Relaxed structures from a DFT study of Os on Pt's site in free-standing monolayer 1T-PtSe2

They can include metastable forms and reference structures, such as a clean host or a free molecule. Learned potentials proposed many of the starting structures, and made any amorphous part.

A slab (OsPt24Se50, charge +2), relaxed in r2SCAN+rVV10:
75
Lattice="18.4222 0 0 -9.2111 15.9541 0 0 0 19" pbc="T T F"
Se 16.446 1.142 7.945
Se 12.932 1.036 8.339
Se 0.041 4.249 8.323
Se 14.78 4.238 8.34
Se 5.554 13.794 8.322
Se -5.586 13.861 8.341
Se 9.218 1.039 8.387
Se 1.702 1.087 8.378
Se 5.489 1.052 8.383
Se 3.666 4.245 8.38
Se 7.369 4.241 8.371
Se 11.072 4.245 8.359
Se -1.834 7.447 8.366
Se 1.829 7.45 8.385
Se 5.524 7.447 8.369
Se 9.224 7.453 8.373
Se 12.92 7.452 8.39
Se -3.698 10.65 8.371
Se -0.012 10.642 8.378
Se 3.674 10.645 8.384
Se 7.368 10.657 8.382
Se 11.045 10.673 8.387
Se -1.861 13.831 8.369
Se 1.845 13.819 8.363
Se 9.121 13.936 8.379
Os 17.997 0.244 9.478
Pt 14.851 0.002 9.601
Pt -1.787 3.093 9.602
Pt 3.588 0.032 9.667
Pt 7.348 0.001 9.7
Pt 1.831 3.19 9.723
Pt 5.52 3.188 9.699
Pt 9.22 3.183 9.691
Pt 12.923 3.175 9.661
Pt -3.663 6.354 9.688
Pt 0.002 6.368 9.694
Pt 3.686 6.383 9.696
Pt 7.374 6.379 9.688
Pt 11.065 6.378 9.693
Pt -5.538 9.59 9.704
Pt -1.855 9.579 9.695
Pt 1.835 9.576 9.703
Pt 5.526 9.57 9.696
Pt 9.21 9.58 9.702
Pt -3.728 12.789 9.674
Pt -0.011 12.772 9.693
Pt 3.698 12.769 9.692
Pt 7.364 12.773 9.724
Pt 10.977 12.831 9.669
Pt 1.877 15.95 9.685
Se -7.591 15.02 10.923
Se 3.672 2.13 11.035
Se 7.369 2.135 11.019
Se 11.088 2.133 11.002
Se 14.788 2.098 10.976
Se -1.818 5.209 10.965
Se 1.851 5.324 11.035
Se 5.532 5.319 11.014
Se 9.219 5.313 11.008
Se 12.908 5.284 11.004
Se -3.693 8.489 11.011
Se -0.013 8.497 11.019
Se 3.687 8.507 11.019
Se 7.37 8.503 11.016
Se 11.047 8.504 11.022
Se -1.878 11.721 11.005
Se 1.846 11.718 11.017
Se 5.525 11.689 11.035
Se 9.203 11.709 11.037
Se -5.593 11.751 10.988
Se -3.761 14.924 10.986
Se 0.013 14.908 11.008
Se 3.79 14.924 10.962
Se 0.016 2.094 11.054
Se 7.405 14.893 11.055

A slab (OsPt24Se50, charge +2, net moment 2 μB), relaxed in r2SCAN+rVV10:
75
Lattice="18.4222 0 0 -9.2111 15.9541 0 0 0 19" pbc="T T F"
Se 16.581 1.159 7.974
Se 0.005 4.285 8.14
Se 14.732 4.286 8.131
Se 1.685 1.025 8.225
Se 5.478 1.041 8.191
Se 9.236 1.037 8.189
Se 13.002 1.029 8.192
Se 3.643 4.225 8.19
Se 7.353 4.224 8.178
Se 11.063 4.234 8.164
Se 5.513 7.439 8.176
Se 9.207 7.434 8.165
Se -1.841 7.467 8.177
Se 1.83 7.456 8.185
Se 12.9 7.46 8.178
Se -3.693 10.649 8.176
Se -0.002 10.648 8.186
Se 7.368 10.649 8.187
Se 11.041 10.645 8.166
Se 3.684 10.655 8.194
Se -5.574 13.835 8.163
Se -1.853 13.827 8.174
Se 1.873 13.822 8.179
Se 5.58 13.808 8.182
Se 9.134 13.849 8.159
Pt -1.846 3.224 9.434
Pt 3.592 0.001 9.498
Pt 7.355 0 9.497
Pt 11.112 0 9.498
Pt 14.908 0.001 9.5
Os 18.06 0.001 9.502
Pt 1.791 3.179 9.516
Pt 5.5 3.174 9.506
Pt 9.214 3.176 9.497
Pt 12.921 3.183 9.476
Pt -3.682 6.388 9.493
Pt -0.005 6.396 9.508
Pt 3.67 6.366 9.498
Pt 7.363 6.363 9.489
Pt 11.054 6.372 9.487
Pt -1.849 9.591 9.508
Pt 1.843 9.583 9.511
Pt 5.529 9.567 9.505
Pt 9.206 9.559 9.49
Pt 12.882 9.588 9.499
Pt -3.712 12.781 9.49
Pt 0.003 12.779 9.498
Pt 3.71 12.771 9.521
Pt 11.002 12.775 9.483
Pt 7.364 12.731 9.566
Se -0.076 2.106 10.842
Se 3.638 2.12 10.834
Se 7.359 2.127 10.821
Se 11.084 2.132 10.816
Se 14.79 2.147 10.817
Se -1.843 5.306 10.812
Se 1.83 5.31 10.833
Se 5.519 5.305 10.821
Se 9.209 5.306 10.81
Se 12.895 5.299 10.804
Se -3.698 8.515 10.822
Se -0.004 8.521 10.832
Se 3.688 8.494 10.819
Se 7.37 8.487 10.821
Se 11.041 8.498 10.813
Se -5.568 11.73 10.807
Se -1.858 11.731 10.817
Se 1.851 11.721 10.832
Se -7.524 14.931 10.772
Se -3.733 14.915 10.804
Se 0.025 14.918 10.806
Se 3.79 14.926 10.806
Se 5.519 11.668 10.868
Se 9.216 11.669 10.859
Se 7.369 14.795 11.026

A slab (OsPt24Se50, charge +2, net moment 4 μB), relaxed in r2SCAN+rVV10:
75
Lattice="18.4222 0 0 -9.2111 15.9541 0 0 0 19" pbc="T T F"
Se 16.56 1.068 8.092
Se 9.205 13.823 8.122
Se 1.798 1.039 8.177
Se 5.515 1.054 8.176
Se 9.216 1.052 8.185
Se 12.911 1.055 8.175
Se 3.669 4.241 8.18
Se 7.359 4.246 8.176
Se 0.001 4.251 8.168
Se 11.05 4.251 8.169
Se 14.741 4.255 8.161
Se -1.837 7.445 8.18
Se 1.835 7.444 8.186
Se 5.516 7.449 8.185
Se 9.205 7.441 8.169
Se 12.903 7.447 8.181
Se -3.68 10.639 8.178
Se 0.003 10.637 8.191
Se 3.683 10.646 8.194
Se 11.055 10.632 8.16
Se 7.37 10.651 8.178
Se -5.527 13.825 8.164
Se -1.84 13.822 8.183
Se 1.853 13.82 8.192
Se 5.528 13.824 8.184
Pt 7.365 0.001 9.509
Pt 11.071 0.004 9.511
Pt 14.75 0.001 9.506
Pt 1.833 3.18 9.508
Pt 5.52 3.186 9.506
Pt 9.21 3.191 9.503
Pt 12.898 3.194 9.488
Pt 16.58 3.186 9.482
Pt -3.677 6.375 9.503
Pt 0.002 6.377 9.512
Pt 3.68 6.373 9.51
Pt 7.367 6.379 9.503
Pt 11.054 6.383 9.498
Pt -5.527 9.582 9.501
Pt -1.839 9.576 9.511
Pt 1.847 9.573 9.518
Pt 5.537 9.582 9.511
Pt 9.215 9.572 9.49
Pt -7.37 12.763 9.48
Pt -3.684 12.77 9.506
Pt 0.006 12.767 9.517
Pt 3.693 12.767 9.531
Pt 7.375 12.768 9.512
Os 9.103 15.926 9.471
Pt -5.541 15.952 9.5
Se -0.009 2.099 10.839
Se 3.68 2.124 10.836
Se 7.369 2.135 10.835
Se 11.064 2.141 10.829
Se 14.745 2.134 10.824
Se -1.836 5.298 10.826
Se 1.844 5.307 10.84
Se 5.531 5.315 10.836
Se 9.215 5.323 10.826
Se 12.898 5.315 10.823
Se -3.685 8.509 10.83
Se 0.005 8.506 10.842
Se 3.7 8.507 10.836
Se 7.383 8.512 10.831
Se 11.053 8.515 10.823
Se -5.536 11.717 10.824
Se -1.842 11.709 10.84
Se 5.547 11.707 10.848
Se 9.224 11.702 10.826
Se -7.409 14.905 10.816
Se -3.693 14.902 10.833
Se 0.01 14.906 10.836
Se 3.707 14.905 10.844
Se 1.851 11.705 10.852
Se 7.36 14.886 10.908

A slab (OsPt24Se50, net moment 2 μB), relaxed in r2SCAN+rVV10:
75
Lattice="18.4222 0 0 -9.2111 15.9541 0 0 0 19" pbc="T T F"
Se 16.585 1.062 8.141
Se 1.828 1.09 8.184
Se 5.517 1.063 8.198
Se 9.213 1.058 8.2
Se 12.907 1.058 8.19
Se 7.379 4.25 8.193
Se 11.062 4.249 8.195
Se 14.748 4.248 8.19
Se 0.009 4.261 8.191
Se 3.699 4.267 8.184
Se -1.841 7.447 8.192
Se 1.842 7.448 8.195
Se 5.534 7.441 8.185
Se 9.22 7.438 8.192
Se 12.901 7.446 8.2
Se -3.691 10.644 8.194
Se -0.006 10.64 8.193
Se 3.682 10.635 8.194
Se 7.365 10.617 8.183
Se 11.049 10.645 8.197
Se -5.543 13.836 8.197
Se -1.852 13.829 8.194
Se 1.842 13.826 8.192
Se 5.527 13.817 8.191
Se 9.182 13.825 8.182
Pt 3.672 0.008 9.523
Pt 7.36 0.002 9.52
Os 18.388 0.018 9.508
Pt -1.829 3.186 9.506
Pt 1.852 3.208 9.516
Pt 5.529 3.193 9.514
Pt 9.218 3.187 9.521
Pt 12.908 3.184 9.514
Pt -3.677 6.374 9.518
Pt 0.003 6.384 9.519
Pt 3.689 6.388 9.514
Pt 7.374 6.378 9.515
Pt 11.06 6.378 9.52
Pt -5.532 9.579 9.52
Pt -1.847 9.576 9.516
Pt 1.839 9.575 9.517
Pt 5.524 9.565 9.514
Pt 9.21 9.569 9.514
Pt 7.36 12.745 9.517
Pt -3.695 12.77 9.52
Pt -0.005 12.766 9.516
Pt 3.684 12.76 9.519
Pt 11.04 12.769 9.523
Pt 5.539 15.946 9.507
Pt 1.854 15.952 9.518
Se 3.685 2.136 10.839
Se 7.37 2.129 10.844
Se 11.066 2.125 10.843
Se 14.756 2.117 10.836
Se -1.833 5.305 10.836
Se 1.85 5.337 10.847
Se 5.529 5.32 10.837
Se 9.217 5.315 10.842
Se 12.904 5.309 10.843
Se -3.687 8.506 10.839
Se -0.005 8.514 10.842
Se 3.68 8.512 10.843
Se 7.369 8.505 10.836
Se 11.053 8.507 10.843
Se -5.537 11.707 10.844
Se -1.849 11.704 10.841
Se 1.836 11.702 10.842
Se 5.514 11.683 10.847
Se 9.204 11.693 10.839
Se -3.696 14.895 10.844
Se 0.002 14.894 10.839
Se 3.702 14.89 10.836
Se 0.031 2.138 10.859
Se -7.399 14.907 10.854
Se 7.376 14.857 10.859

A slab (OsPt24Se50), relaxed in r2SCAN+rVV10:
75
Lattice="18.4222 0 0 -9.2111 15.9541 0 0 0 19" pbc="T T F"
Se 1.776 1.224 8.033
Se -0.012 4.304 8.145
Se 3.718 4.326 8.121
Se 5.378 1.032 8.205
Se 9.159 1.04 8.198
Se 12.915 1.045 8.196
Se 16.71 1.014 8.243
Se 7.356 4.228 8.179
Se 11.053 4.212 8.198
Se 14.751 4.225 8.187
Se 9.22 7.412 8.18
Se 12.9 7.406 8.178
Se -1.846 7.458 8.176
Se 1.85 7.483 8.165
Se 5.55 7.467 8.165
Se -3.697 10.638 8.192
Se 7.395 10.637 8.183
Se 11.071 10.576 8.184
Se -0.006 10.656 8.167
Se 3.703 10.655 8.165
Se -5.604 13.796 8.194
Se -1.894 13.831 8.168
Se 1.839 13.837 8.162
Se 5.577 13.836 8.169
Se 9.324 13.791 8.189
Pt 1.856 3.28 9.432
Pt -1.79 3.172 9.503
Pt 5.485 3.187 9.486
Pt 9.193 3.168 9.516
Pt 12.915 3.166 9.521
Pt 11.059 6.346 9.509
Pt -3.668 6.36 9.503
Pt 0.007 6.412 9.491
Pt 3.697 6.426 9.485
Pt 7.367 6.367 9.497
Pt 9.218 9.539 9.506
Pt 12.909 9.525 9.512
Pt -1.844 9.584 9.5
Pt 1.848 9.605 9.489
Pt 5.543 9.591 9.495
Pt -3.725 12.763 9.511
Pt -0.018 12.783 9.483
Pt 3.704 12.785 9.479
Pt 7.421 12.779 9.496
Os -8.904 15.951 9.501
Pt -5.745 15.952 9.499
Pt -1.934 15.952 9.499
Pt 1.833 15.952 9.5
Pt 5.595 15.953 9.5
Pt 11.067 12.67 9.565
Se 7.316 2.12 10.83
Se 11.05 2.114 10.837
Se 14.788 2.115 10.831
Se 0.113 2.161 10.81
Se 3.607 2.154 10.803
Se -1.816 5.314 10.816
Se 5.514 5.312 10.805
Se 9.204 5.295 10.831
Se 12.914 5.296 10.833
Se 1.859 5.375 10.814
Se -3.661 8.484 10.833
Se 0.008 8.539 10.818
Se 3.689 8.545 10.819
Se 7.366 8.493 10.822
Se 11.062 8.468 10.832
Se -1.856 11.722 10.818
Se 1.842 11.739 10.801
Se 5.54 11.726 10.812
Se -3.833 14.918 10.792
Se -0.053 14.91 10.801
Se 3.704 14.906 10.805
Se 7.499 14.936 10.758
Se -5.493 11.624 10.876
Se 9.2 11.647 10.853
Se -7.432 14.725 10.967

A slab (OsPt24Se50, charge +1, net moment 3 μB), relaxed in r2SCAN+rVV10:
75
Lattice="18.4222 0 0 -9.2111 15.9541 0 0 0 19" pbc="T T F"
Se 16.557 1.078 8.105
Se 1.818 1.059 8.182
Se 5.521 1.061 8.195
Se 9.213 1.053 8.205
Se 12.903 1.057 8.19
Se 3.67 4.248 8.203
Se 0.001 4.257 8.2
Se 7.363 4.254 8.193
Se 11.053 4.255 8.189
Se 14.747 4.252 8.19
Se -1.837 7.447 8.214
Se 1.831 7.447 8.217
Se 5.515 7.453 8.208
Se 9.209 7.451 8.195
Se 12.905 7.45 8.207
Se -3.683 10.64 8.213
Se -0.002 10.637 8.223
Se 3.678 10.645 8.218
Se 11.052 10.643 8.198
Se 7.368 10.652 8.204
Se -5.53 13.828 8.198
Se -1.845 13.822 8.212
Se 1.845 13.821 8.214
Se 5.526 13.825 8.201
Se 9.202 13.851 8.185
Pt 3.674 0.004 9.516
Pt 7.361 0.001 9.528
Pt 11.065 0.001 9.527
Pt 14.744 0.003 9.514
Os 18.34 0.048 9.487
Pt 1.835 3.189 9.534
Pt 5.522 3.19 9.517
Pt 9.21 3.191 9.516
Pt 12.896 3.19 9.507
Pt 16.58 3.185 9.515
Pt -3.68 6.372 9.529
Pt -0.003 6.379 9.544
Pt 3.677 6.374 9.531
Pt 7.366 6.383 9.519
Pt 11.053 6.383 9.518
Pt -5.532 9.58 9.531
Pt -1.845 9.573 9.543
Pt 1.841 9.573 9.544
Pt 5.529 9.582 9.533
Pt 9.209 9.576 9.521
Pt -3.691 12.767 9.536
Pt -0.002 12.766 9.542
Pt 3.686 12.767 9.545
Pt 7.366 12.769 9.536
Pt 11.044 12.77 9.519
Se 7.364 2.135 10.843
Se 11.059 2.136 10.841
Se 14.737 2.127 10.842
Se 5.528 5.314 10.847
Se 9.209 5.319 10.837
Se 12.89 5.308 10.842
Se 7.373 8.509 10.849
Se 11.045 8.509 10.846
Se -7.412 14.917 10.83
Se -3.702 14.901 10.85
Se -0.008 2.122 10.894
Se 3.682 2.126 10.85
Se -1.843 5.296 10.854
Se 1.841 5.308 10.863
Se -3.694 8.502 10.855
Se -0.003 8.505 10.869
Se 3.692 8.504 10.855
Se -5.544 11.711 10.852
Se -1.85 11.705 10.865
Se 1.844 11.704 10.869
Se 5.534 11.705 10.864
Se 9.211 11.703 10.853
Se 0.002 14.903 10.854
Se 3.703 14.903 10.853
Se 7.369 14.9 10.895

A slab (OsPt24Se50, charge +1, net moment 1 μB), relaxed in r2SCAN+rVV10:
75
Lattice="18.4222 0 0 -9.2111 15.9541 0 0 0 19" pbc="T T F"
Se 1.794 1.168 7.993
Se 5.394 1.029 8.139
Se 9.177 1.039 8.11
Se 12.946 1.035 8.112
Se 7.359 4.228 8.095
Se 11.069 4.218 8.102
Se 14.779 4.218 8.102
Se 0.001 4.292 8.065
Se 3.704 4.303 8.059
Se 9.221 7.426 8.089
Se 12.905 7.431 8.089
Se -1.834 7.46 8.09
Se 1.852 7.476 8.094
Se 5.54 7.46 8.092
Se 3.699 10.649 8.098
Se 7.383 10.634 8.099
Se 11.052 10.64 8.113
Se -3.691 10.655 8.107
Se -0.001 10.653 8.099
Se -5.592 13.818 8.123
Se -1.882 13.827 8.099
Se 1.849 13.828 8.09
Se 5.574 13.826 8.093
Se 9.266 13.818 8.09
Se 16.757 0.993 8.164
Pt 7.303 0.001 9.424
Pt 11.064 -0.001 9.414
Pt -1.782 3.166 9.419
Pt 1.85 3.246 9.37
Pt 5.498 3.186 9.413
Pt 9.208 3.172 9.424
Pt 12.929 3.167 9.426
Pt -3.666 6.362 9.407
Pt 0.008 6.404 9.412
Pt 3.695 6.41 9.414
Pt 7.373 6.368 9.412
Pt 11.065 6.355 9.413
Pt 9.217 9.55 9.42
Pt -1.844 9.584 9.42
Pt 1.848 9.597 9.422
Pt 5.54 9.582 9.423
Pt 12.897 9.556 9.421
Pt -3.716 12.77 9.44
Pt -0.008 12.78 9.413
Pt 3.707 12.778 9.412
Pt 7.412 12.766 9.42
Pt 5.619 15.944 9.426
Pt 3.505 0 9.459
Pt 11.051 12.723 9.492
Os -8.843 15.876 9.521
Se 0.096 2.117 10.739
Se 7.341 2.128 10.748
Se 11.067 2.121 10.742
Se 14.796 2.114 10.748
Se -1.822 5.306 10.729
Se 1.853 5.346 10.735
Se 5.528 5.31 10.728
Se 9.218 5.3 10.737
Se 12.915 5.299 10.737
Se -3.681 8.488 10.731
Se 0.001 8.528 10.742
Se 3.692 8.529 10.748
Se 7.379 8.492 10.737
Se 11.061 8.477 10.743
Se -1.854 11.719 10.746
Se 1.847 11.732 10.734
Se 5.549 11.717 10.742
Se -3.787 14.919 10.738
Se -0.028 14.916 10.723
Se 3.722 14.911 10.725
Se 7.506 14.912 10.703
Se 3.627 2.16 10.753
Se -5.519 11.656 10.784
Se 9.201 11.656 10.783
Se -7.35 14.747 11.007

A slab (OsPt24Se50, charge +1, net moment 3 μB), relaxed in HSE06:
75
Lattice="18.4601 0 0 -9.23 15.9869 0 0 0 19" pbc="T T F"
Se 16.584 1.081 8.096
Se 1.807 1.057 8.215
Se 5.53 1.058 8.217
Se 9.236 1.052 8.222
Se 12.939 1.054 8.207
Se 0.005 4.264 8.222
Se 3.673 4.251 8.225
Se 7.379 4.26 8.208
Se 11.08 4.261 8.201
Se 14.786 4.255 8.207
Se -1.836 7.46 8.232
Se 1.836 7.462 8.236
Se 5.529 7.468 8.221
Se 9.231 7.467 8.207
Se 12.938 7.462 8.222
Se -3.687 10.661 8.23
Se 0 10.658 8.241
Se 3.687 10.668 8.236
Se 7.387 10.684 8.224
Se 11.08 10.667 8.215
Se -1.846 13.85 8.23
Se 1.852 13.847 8.233
Se -5.542 13.858 8.218
Se 5.54 13.851 8.223
Se 9.221 13.888 8.207
Pt 3.674 0.003 9.517
Pt 7.379 0 9.524
Pt 11.091 0 9.523
Pt 14.78 0.002 9.513
Os 18.332 0.062 9.51
Pt 1.84 3.194 9.539
Pt 5.535 3.195 9.514
Pt 9.231 3.196 9.509
Pt 12.926 3.195 9.499
Pt 16.619 3.186 9.511
Pt -3.684 6.382 9.523
Pt 0.001 6.391 9.542
Pt 3.689 6.388 9.525
Pt 7.384 6.395 9.51
Pt 11.078 6.395 9.508
Pt -5.539 9.596 9.524
Pt -1.846 9.592 9.538
Pt 1.847 9.592 9.54
Pt 5.544 9.601 9.525
Pt 9.231 9.596 9.513
Pt -3.697 12.793 9.53
Pt 0 12.791 9.538
Pt 3.696 12.791 9.543
Pt 7.384 12.798 9.539
Pt 11.065 12.801 9.515
Se 3.693 2.13 10.828
Se 7.383 2.139 10.815
Se 11.084 2.141 10.811
Se 14.769 2.132 10.818
Se -1.843 5.298 10.828
Se 1.85 5.321 10.84
Se 5.544 5.326 10.818
Se 9.231 5.329 10.806
Se 12.918 5.317 10.811
Se -3.698 8.514 10.827
Se 0 8.522 10.844
Se 3.705 8.52 10.826
Se 7.391 8.524 10.818
Se 11.069 8.524 10.814
Se -5.556 11.733 10.822
Se -1.853 11.728 10.837
Se 1.85 11.727 10.844
Se 5.549 11.727 10.841
Se 9.232 11.724 10.828
Se -7.438 14.95 10.804
Se -3.709 14.932 10.822
Se 0.007 14.933 10.827
Se 3.719 14.934 10.83
Se -0.005 2.132 10.893
Se 7.375 14.924 10.904

A slab (OsPt24Se50, charge +1, net moment 1 μB), relaxed in HSE06:
75
Lattice="18.4601 0 0 -9.23 15.9869 0 0 0 19" pbc="T T F"
Se 1.791 1.173 8.001
Se 9.194 1.036 8.13
Se 12.975 1.034 8.133
Se 7.373 4.236 8.107
Se 11.093 4.225 8.116
Se 14.812 4.226 8.119
Se 0.001 4.304 8.081
Se 3.711 4.314 8.072
Se 9.241 7.443 8.101
Se 12.934 7.449 8.105
Se -1.837 7.478 8.112
Se 1.855 7.494 8.115
Se 5.55 7.478 8.107
Se -3.697 10.678 8.13
Se 0 10.675 8.126
Se 3.705 10.672 8.122
Se 7.397 10.659 8.115
Se 11.076 10.669 8.129
Se -5.602 13.846 8.143
Se 9.283 13.848 8.1
Se -1.886 13.854 8.124
Se 1.852 13.854 8.116
Se 5.586 13.855 8.116
Se 5.396 1.028 8.154
Se 16.803 0.99 8.186
Pt 7.315 0.001 9.422
Pt 11.086 -0.001 9.413
Pt -1.784 3.173 9.414
Pt 5.509 3.194 9.404
Pt 9.227 3.178 9.415
Pt 12.956 3.173 9.421
Pt 1.854 3.255 9.361
Pt -3.674 6.377 9.403
Pt 0.008 6.418 9.411
Pt 3.703 6.423 9.409
Pt 7.389 6.381 9.401
Pt 11.088 6.368 9.403
Pt -1.848 9.604 9.423
Pt 1.853 9.617 9.425
Pt 5.552 9.602 9.42
Pt 9.237 9.569 9.411
Pt 12.923 9.577 9.417
Pt -3.725 12.796 9.442
Pt -0.009 12.807 9.418
Pt 3.716 12.805 9.414
Pt 7.428 12.792 9.417
Pt 5.634 15.977 9.425
Pt 3.508 0.001 9.455
Pt 11.072 12.75 9.487
Os -8.856 15.906 9.521
Se 0.101 2.127 10.714
Se 7.355 2.135 10.719
Se 11.089 2.128 10.714
Se 14.828 2.121 10.722
Se 3.634 2.166 10.722
Se -1.827 5.316 10.703
Se 5.541 5.32 10.697
Se 9.237 5.311 10.704
Se 12.94 5.31 10.707
Se 1.859 5.352 10.707
Se -3.692 8.507 10.708
Se 0.002 8.544 10.723
Se 3.702 8.545 10.724
Se 7.397 8.507 10.707
Se 11.082 8.494 10.712
Se -1.86 11.744 10.728
Se 5.565 11.741 10.718
Se 1.852 11.758 10.717
Se 3.732 14.944 10.702
Se 7.526 14.94 10.687
Se -3.806 14.952 10.717
Se -0.032 14.951 10.701
Se -5.536 11.683 10.761
Se 9.221 11.678 10.754
Se -7.37 14.777 10.999

A slab (OsPt24Se50, net moment 2 μB), relaxed in HSE06:
75
Lattice="18.4601 0 0 -9.23 15.9869 0 0 0 19" pbc="T T F"
Se 1.839 1.105 8.211
Se 5.525 1.065 8.226
Se 9.23 1.058 8.223
Se 12.932 1.058 8.21
Se 16.613 1.065 8.154
Se 0.012 4.274 8.223
Se 3.704 4.281 8.217
Se 7.39 4.26 8.217
Se 11.083 4.259 8.213
Se 14.781 4.257 8.211
Se -1.843 7.465 8.225
Se 1.845 7.467 8.235
Se 5.542 7.458 8.218
Se 9.236 7.457 8.217
Se 12.929 7.464 8.224
Se 7.376 10.639 8.217
Se -3.697 10.666 8.226
Se -0.005 10.661 8.232
Se 3.686 10.656 8.234
Se 11.071 10.669 8.226
Se 5.536 13.841 8.222
Se 9.195 13.842 8.209
Se -5.553 13.864 8.228
Se -1.855 13.856 8.226
Se 1.844 13.851 8.224
Pt 3.677 0.009 9.53
Pt 7.375 0.002 9.526
Os 18.429 0.017 9.504
Pt -1.832 3.19 9.507
Pt 1.857 3.218 9.529
Pt 5.54 3.201 9.521
Pt 9.236 3.194 9.518
Pt 12.932 3.192 9.51
Pt -3.685 6.387 9.521
Pt 0.002 6.399 9.534
Pt 3.697 6.403 9.53
Pt 7.389 6.392 9.519
Pt 11.082 6.391 9.519
Pt -1.852 9.595 9.53
Pt 1.841 9.595 9.538
Pt 5.534 9.584 9.529
Pt 9.228 9.588 9.521
Pt 12.916 9.598 9.526
Pt -3.703 12.796 9.53
Pt -0.006 12.793 9.53
Pt 3.69 12.786 9.533
Pt 7.373 12.771 9.527
Pt 11.061 12.797 9.529
Pt 1.856 15.985 9.521
Pt 5.55 15.979 9.507
Se 0.031 2.148 10.842
Se 3.694 2.142 10.827
Se 7.387 2.135 10.825
Se 11.088 2.132 10.818
Se 14.782 2.123 10.81
Se -1.841 5.309 10.82
Se 1.853 5.349 10.841
Se 5.544 5.33 10.823
Se 9.237 5.325 10.819
Se 12.928 5.318 10.819
Se -3.698 8.521 10.825
Se -0.009 8.53 10.837
Se 3.688 8.529 10.84
Se 7.386 8.521 10.823
Se 11.075 8.522 10.825
Se -5.552 11.732 10.829
Se -1.856 11.729 10.832
Se 1.839 11.73 10.837
Se 5.525 11.708 10.839
Se 9.223 11.717 10.826
Se -7.411 14.936 10.846
Se -3.706 14.928 10.83
Se 0.001 14.929 10.824
Se 3.71 14.927 10.82
Se 7.384 14.888 10.843

A slab (OsPt24Se50), relaxed in HSE06:
75
Lattice="18.4601 0 0 -9.23 15.9869 0 0 0 19" pbc="T T F"
Se 1.781 1.23 8.042
Se 3.731 4.336 8.139
Se 5.388 1.034 8.224
Se 9.18 1.042 8.219
Se 12.947 1.049 8.217
Se 7.377 4.239 8.198
Se 11.083 4.222 8.219
Se 14.791 4.235 8.212
Se -0.008 4.315 8.169
Se 9.247 7.43 8.201
Se 12.934 7.424 8.204
Se -1.843 7.476 8.203
Se 1.86 7.501 8.188
Se 5.567 7.485 8.185
Se 11.102 10.605 8.213
Se -3.697 10.662 8.221
Se -0.001 10.679 8.194
Se 3.716 10.678 8.188
Se 7.418 10.659 8.203
Se -5.61 13.825 8.224
Se 9.353 13.815 8.211
Se -1.893 13.859 8.195
Se 1.848 13.866 8.186
Se 5.596 13.866 8.191
Se 16.754 1.022 8.263
Pt 1.864 3.286 9.428
Os 0.314 0 9.501
Pt 3.481 0 9.499
Pt 7.295 0 9.5
Pt 11.072 0 9.499
Pt 14.845 0.001 9.498
Pt -1.786 3.182 9.507
Pt 5.502 3.196 9.483
Pt 9.218 3.176 9.513
Pt 12.948 3.174 9.52
Pt -3.669 6.374 9.506
Pt 0.013 6.427 9.494
Pt 3.711 6.439 9.483
Pt 7.389 6.382 9.494
Pt 11.088 6.361 9.509
Pt 12.942 9.547 9.518
Pt -1.841 9.605 9.507
Pt 1.858 9.626 9.491
Pt 5.561 9.612 9.495
Pt 9.243 9.559 9.508
Pt -3.727 12.79 9.518
Pt -0.012 12.811 9.486
Pt 3.719 12.813 9.478
Pt 7.444 12.805 9.494
Pt 11.096 12.699 9.573
Se 7.524 14.969 10.733
Se 7.337 2.128 10.805
Se 11.078 2.12 10.813
Se 14.825 2.121 10.808
Se 0.121 2.173 10.794
Se 3.62 2.161 10.776
Se -1.813 5.328 10.799
Se 5.532 5.324 10.78
Se 9.229 5.307 10.807
Se 12.946 5.308 10.813
Se 1.871 5.38 10.788
Se -3.663 8.502 10.817
Se 7.387 8.51 10.799
Se 11.09 8.486 10.813
Se 0.017 8.557 10.801
Se 3.704 8.562 10.797
Se -1.853 11.748 10.802
Se 9.223 11.672 10.832
Se 1.854 11.765 10.78
Se 5.561 11.752 10.788
Se -0.049 14.945 10.78
Se 3.718 14.939 10.781
Se -3.842 14.953 10.775
Se -5.498 11.649 10.863
Se -7.447 14.756 10.958

A slab (OsPt24Se50, charge +2, net moment 2 μB), relaxed in HSE06:
75
Lattice="18.4601 0 0 -9.23 15.9869 0 0 0 19" pbc="T T F"
Se 16.574 1.086 8.085
Se 9.237 1.048 8.232
Se 1.805 1.06 8.228
Se 5.532 1.059 8.234
Se 12.937 1.05 8.208
Se 3.681 4.249 8.247
Se 0.014 4.266 8.234
Se 7.382 4.259 8.225
Se 11.079 4.263 8.206
Se 14.79 4.258 8.208
Se -1.827 7.46 8.24
Se 1.844 7.458 8.25
Se 5.535 7.466 8.24
Se 9.236 7.468 8.223
Se 12.945 7.463 8.232
Se -3.685 10.662 8.235
Se 0.003 10.655 8.244
Se 3.692 10.663 8.247
Se 7.394 10.682 8.243
Se 11.085 10.666 8.229
Se -1.848 13.849 8.235
Se 1.853 13.84 8.238
Se 5.541 13.844 8.231
Se -5.547 13.862 8.225
Se 9.221 13.889 8.215
Pt 3.666 0.007 9.533
Pt 7.378 -0.002 9.541
Pt 14.777 0 9.515
Os 18.309 0.07 9.499
Pt -1.841 3.186 9.514
Pt 5.539 3.195 9.542
Pt 9.232 3.195 9.523
Pt 12.924 3.195 9.5
Pt -3.68 6.382 9.533
Pt 3.692 6.388 9.547
Pt 7.386 6.396 9.533
Pt 11.08 6.395 9.522
Pt -5.539 9.596 9.542
Pt -1.849 9.594 9.547
Pt 5.545 9.601 9.545
Pt 9.234 9.596 9.537
Pt -3.707 12.797 9.538
Pt -0.006 12.79 9.544
Pt 11.058 12.806 9.528
Pt 1.86 15.982 9.531
Pt 1.841 3.196 9.559
Pt 0.004 6.392 9.558
Pt 1.845 9.592 9.55
Pt 3.694 12.788 9.554
Pt 7.383 12.799 9.556
Se 7.385 2.138 10.841
Se 11.085 2.139 10.822
Se 14.764 2.133 10.82
Se -1.844 5.295 10.839
Se 5.542 5.329 10.847
Se 9.23 5.329 10.828
Se 12.917 5.313 10.823
Se -3.701 8.514 10.846
Se 3.698 8.526 10.845
Se 7.386 8.527 10.845
Se 11.067 8.521 10.84
Se -5.567 11.738 10.84
Se -3.721 14.935 10.84
Se 0.003 14.932 10.842
Se 3.717 14.935 10.838
Se -7.457 14.958 10.814
Se -0.012 2.131 10.901
Se 3.689 2.132 10.854
Se 1.848 5.323 10.863
Se -0.007 8.526 10.859
Se -1.866 11.733 10.85
Se 1.84 11.729 10.857
Se 5.544 11.73 10.859
Se 9.227 11.728 10.852
Se 7.368 14.931 10.915
